Relaxed structures from a DFT study of Bi on Cu's site at the coherent twin boundary on (111) in Cu (Fm-3m)

They can include metastable forms and reference structures, such as a clean host or a free molecule. Learned potentials proposed many of the starting structures, and made any amorphous part.

A guest at one site (BiCu191), relaxed in r2SCAN:
192
Lattice="7.5852 -4.3793 0 0 8.7586 0 0 0 33.0426" pbc="T T T"
Cu 5.06 -2.922 2.094
Cu 3.812 -0.742 2.093
Cu 6.322 -0.707 2.093
Cu 5.036 1.45 2.093
Cu 2.525 1.458 2.094
Cu 3.774 3.637 2.093
Cu 1.263 3.672 2.093
Cu 0 5.843 2.094
Cu 2.549 5.829 2.093
Cu 1.325 -0.765 2.202
Cu 0 1.53 2.202
Cu 6.261 3.615 2.202
Cu 6.319 -3.648 4.199
Cu 2.554 -1.475 4.193
Cu 5.07 -1.461 4.159
Cu 1.266 0.731 4.199
Cu 3.785 0.719 4.159
Cu 6.316 0.742 4.159
Cu 0 2.95 4.193
Cu 2.515 2.918 4.159
Cu 5.031 2.904 4.193
Cu 1.269 5.121 4.159
Cu 3.8 5.099 4.159
Cu 0 7.296 4.199
Cu 3.804 -2.196 6.227
Cu 6.324 -2.186 6.237
Cu 2.53 -0.004 6.237
Cu 5.057 0 6.218
Cu 1.262 2.193 6.237
Cu 3.781 2.183 6.227
Cu 6.317 2.19 6.237
Cu 0 4.393 6.227
Cu 2.528 4.379 6.218
Cu 5.055 4.375 6.237
Cu 1.269 6.569 6.237
Cu 0 0 6.251
Cu 5.059 -2.921 8.294
Cu 1.266 -0.731 8.299
Cu 3.796 -0.732 8.288
Cu 6.321 -0.726 8.288
Cu 0 1.462 8.299
Cu 2.526 1.459 8.294
Cu 5.053 1.458 8.288
Cu 3.789 3.647 8.288
Cu 6.319 3.648 8.299
Cu 1.264 3.653 8.288
Cu 0 5.841 8.294
Cu 2.532 5.837 8.288
Cu 3.792 -2.19 10.351
Cu 6.32 -2.188 10.353
Cu 0 0 10.355
Cu 2.53 0 10.353
Cu 5.057 0 10.351
Cu 1.265 2.191 10.353
Cu 3.793 2.19 10.351
Cu 6.32 2.188 10.353
Cu 0 4.379 10.351
Cu 2.528 4.379 10.351
Cu 5.055 4.379 10.353
Cu 1.265 6.567 10.353
Cu 6.32 -3.649 12.406
Cu 2.529 -1.46 12.406
Cu 5.056 -1.459 12.406
Cu 1.265 0.73 12.406
Cu 3.793 0.73 12.406
Cu 6.321 0.729 12.406
Cu 0 2.92 12.406
Cu 2.529 2.92 12.406
Cu 5.056 2.919 12.406
Cu 1.264 5.108 12.406
Cu 3.792 5.11 12.406
Cu 0 7.298 12.406
Cu 5.056 -2.919 14.461
Cu 1.264 -0.73 14.46
Cu 3.792 -0.73 14.461
Cu 6.321 -0.73 14.461
Cu 0 1.46 14.46
Cu 2.529 1.46 14.461
Cu 5.057 1.46 14.461
Cu 1.264 3.649 14.461
Cu 3.793 3.649 14.461
Cu 6.321 3.65 14.46
Cu 0 5.838 14.461
Cu 2.528 5.839 14.461
Cu 3.793 -2.19 16.516
Cu 6.321 -2.19 16.516
Cu 0 0 16.516
Cu 2.528 0 16.516
Cu 5.057 0 16.516
Cu 1.264 2.189 16.516
Cu 3.793 2.19 16.516
Cu 6.321 2.19 16.516
Cu 0 4.379 16.516
Cu 2.528 4.379 16.516
Cu 5.057 4.379 16.516
Cu 1.264 6.569 16.516
Cu 6.321 -3.65 18.571
Cu 2.529 -1.46 18.571
Cu 5.057 -1.46 18.57
Cu 1.264 0.73 18.571
Cu 3.792 0.73 18.57
Cu 6.321 0.73 18.57
Cu 0 2.92 18.571
Cu 2.528 2.919 18.57
Cu 5.056 2.919 18.571
Cu 1.264 5.109 18.57
Cu 3.793 5.109 18.57
Cu 0 7.299 18.571
Cu 5.056 -2.919 20.625
Cu 1.265 -0.73 20.626
Cu 3.793 -0.73 20.625
Cu 6.321 -0.729 20.625
Cu 0 1.46 20.626
Cu 2.529 1.46 20.625
Cu 5.056 1.459 20.625
Cu 3.792 3.649 20.625
Cu 6.32 3.649 20.626
Cu 1.264 3.65 20.625
Cu 0 5.839 20.625
Cu 2.529 5.839 20.625
Cu 3.793 -2.19 22.68
Cu 6.32 -2.188 22.679
Cu 0 0 22.677
Cu 2.53 0 22.679
Cu 5.057 0 22.681
Cu 1.265 2.191 22.679
Cu 3.792 2.19 22.68
Cu 6.32 2.188 22.679
Cu 0 4.379 22.68
Cu 2.528 4.379 22.681
Cu 5.055 4.379 22.679
Cu 1.265 6.567 22.679
Cu 6.319 -3.648 24.733
Cu 2.526 -1.459 24.737
Cu 5.053 -1.458 24.743
Cu 1.266 0.731 24.733
Cu 3.796 0.732 24.743
Cu 6.321 0.726 24.743
Cu 0 2.917 24.737
Cu 2.532 2.921 24.743
Cu 5.059 2.921 24.737
Cu 1.264 5.105 24.743
Cu 3.789 5.111 24.743
Cu 0 7.297 24.733
Cu 3.781 -2.183 26.804
Cu 6.317 -2.19 26.794
Cu 0 0 26.78
Cu 2.53 0.004 26.794
Cu 5.057 0 26.813
Cu 1.269 2.189 26.794
Cu 3.804 2.196 26.804
Cu 6.324 2.186 26.794
Cu 0 4.366 26.804
Cu 2.528 4.379 26.813
Cu 5.055 4.383 26.794
Cu 1.262 6.565 26.794
Cu 5.031 -2.904 28.839
Cu 1.266 -0.731 28.832
Cu 0 1.462 28.832
Cu 2.554 1.475 28.839
Cu 6.319 3.648 28.832
Cu 0 5.809 28.839
Cu 3.785 -0.719 28.872
Cu 6.316 -0.742 28.872
Cu 5.07 1.461 28.872
Cu 1.269 3.637 28.872
Cu 3.8 3.66 28.872
Cu 2.515 5.841 28.872
Cu 6.261 -3.615 30.829
Cu 1.325 0.765 30.829
Cu 0 7.229 30.829
Cu 2.525 -1.458 30.937
Cu 5.036 -1.45 30.939
Cu 3.812 0.742 30.939
Cu 6.322 0.707 30.939
Cu 0 2.916 30.937
Cu 2.549 2.93 30.939
Cu 5.06 2.922 30.937
Cu 1.263 5.086 30.939
Cu 3.774 5.122 30.939
Cu 3.793 -2.19 33.037
Cu 6.264 -2.09 33.037
Bi 0 0 33.037
Cu 2.643 0 33.037
Cu 5.057 0 33.037
Cu 6.264 2.09 33.037
Cu 3.793 2.19 33.037
Cu 1.321 2.289 33.037
Cu 0 4.379 33.037
Cu 2.528 4.379 33.037
Cu 4.942 4.379 33.037
Cu 1.321 6.47 33.037
